Relaxed surfaces of Sr2RuNbO6 (I4/m)

Miller indices refer to the conventional cell with roughly a = 5.7 Å, c = 8.1 Å. A slab's termination, or an adsorbate's site, needn't be the most stable one. Unless it was free, the lattice is the bulk crystal's, which may come from another functional.

A (110) slab (3 Nb, 18 O, 3 Ru and 6 Sr atoms, net moment 3 μB), relaxed in r2SCAN with the first 16 atoms held:
30
Lattice="5.6371 0 0 -0.0933 5.6363 0 0 0 25.5594" pbc="T T F"
O 1.378 1.401 6.547
Ru 2.776 2.822 6.728
Nb 0.043 0.044 6.808
O 4.237 1.398 6.753
O 1.327 4.26 6.753
O 4.194 4.264 6.875
Sr 2.842 0.003 8.549
Sr -0.044 2.842 8.549
O 0.189 0.192 8.672
O 2.603 2.647 8.685
O 4.148 4.217 10.403
Ru 0 0 10.666
O 4.184 1.429 10.666
Nb 2.772 2.818 10.666
O 1.359 4.207 10.666
O 1.396 1.419 10.929
Sr 2.815 0.001 12.564
Sr -0.046 2.815 12.564
O 2.96 3.01 12.625
O 5.38 5.47 12.662
O 1.387 1.41 14.38
O 4.234 1.394 14.632
O 1.324 4.257 14.632
Nb 5.533 5.626 14.629
Ru 2.784 2.831 14.66
O 4.175 4.245 14.888
Sr 2.756 0.109 16.358
Sr 0.063 2.757 16.358
O 0.203 0.207 16.589
O 2.612 2.656 16.63

A (110) slab (3 Nb, 18 O, 3 Ru and 6 Sr atoms, net moment 3 μB), relaxed in r2SCAN with the first 14 atoms held:
30
Lattice="5.6371 0 0 -0.0933 5.6363 0 0 0 25.5594" pbc="T T F"
O 2.596 2.64 6.408
O 0.186 0.189 6.46
Sr 2.744 0.098 6.68
Sr 0.053 2.746 6.68
O 4.163 4.233 8.164
O 4.224 1.38 8.416
Ru 2.773 2.819 8.389
O 1.309 4.247 8.416
Nb 5.521 5.614 8.419
O 1.373 1.396 8.663
Sr 2.819 0 10.417
Sr -0.047 2.818 10.417
O 2.956 3.006 10.431
O 5.359 5.449 10.403
O 1.399 1.423 12.116
O 4.188 1.408 12.372
Nb 2.768 2.815 12.395
O 1.338 4.21 12.372
Ru 5.533 5.626 12.365
O 4.137 4.207 12.645
O 0.176 0.179 14.365
O 2.602 2.645 14.364
Sr 5.588 2.834 14.501
Sr 2.741 5.634 14.501
Nb 0.035 0.036 16.232
O 4.189 4.259 16.173
O 4.231 1.391 16.291
Ru 2.77 2.816 16.319
O 1.321 4.254 16.291
O 1.37 1.393 16.49

A (110) slab with H added as an adsorbate (1 H, 6 Nb, 36 O, 6 Ru and 12 Sr atoms, net moment 7 μB), relaxed in r2SCAN with the first 28 atoms held:
61
Lattice="5.5438 5.6363 0 -5.7305 5.6363 0 0 0 25.5594" pbc="T T F"
O 2.596 2.64 6.408
O 2.503 8.276 6.408
O 0.186 0.189 6.46
O 0.093 5.825 6.46
Sr 0.053 2.746 6.68
Sr -2.986 5.734 6.68
Sr 2.651 5.734 6.68
Sr -0.041 8.382 6.68
O -1.474 4.233 8.164
O 4.163 4.233 8.164
Ru -2.864 2.819 8.389
Ru 2.773 2.819 8.389
O 1.309 4.247 8.416
Nb -0.116 5.614 8.419
Nb 5.521 5.614 8.419
O -1.506 7.016 8.416
O 4.131 7.016 8.416
O 1.216 9.883 8.416
O 1.373 1.396 8.663
O 1.279 7.032 8.663
Sr -0.047 2.818 10.417
O -2.681 3.006 10.431
O 2.956 3.006 10.431
O -0.278 5.449 10.403
O 5.359 5.449 10.403
Sr -2.912 5.636 10.417
Sr 2.725 5.636 10.417
Sr -0.14 8.454 10.417
O 1.379 1.412 12.08
O 1.306 7.07 12.111
O 1.341 4.216 12.363
Ru -0.107 5.621 12.361
O -1.548 7.033 12.363
O 4.092 7.031 12.383
Nb -2.965 8.447 12.414
Nb 2.672 8.447 12.403
O 1.246 9.856 12.383
Ru -0.195 11.263 12.383
O -1.505 4.187 12.648
O -1.577 9.845 12.662
O 2.578 2.621 14.307
O -5.565 5.804 14.4
O 0.063 5.794 14.364
O 2.497 8.27 14.37
Sr -0.048 2.842 14.516
Sr -2.886 5.634 14.515
Sr 2.719 5.622 14.527
Sr -0.153 8.446 14.528
O -1.46 4.246 16.18
O 4.156 4.224 16.205
O 1.298 4.252 16.335
Nb -5.702 5.664 16.254
Nb -0.069 5.66 16.256
O -1.498 7.004 16.334
O 4.138 7.012 16.304
Ru 2.668 8.443 16.329
O 1.212 9.888 16.305
Ru 2.763 2.808 16.482
O -4.345 7.042 16.539
O 1.271 7.022 16.479
H 2.883 2.93 18.052
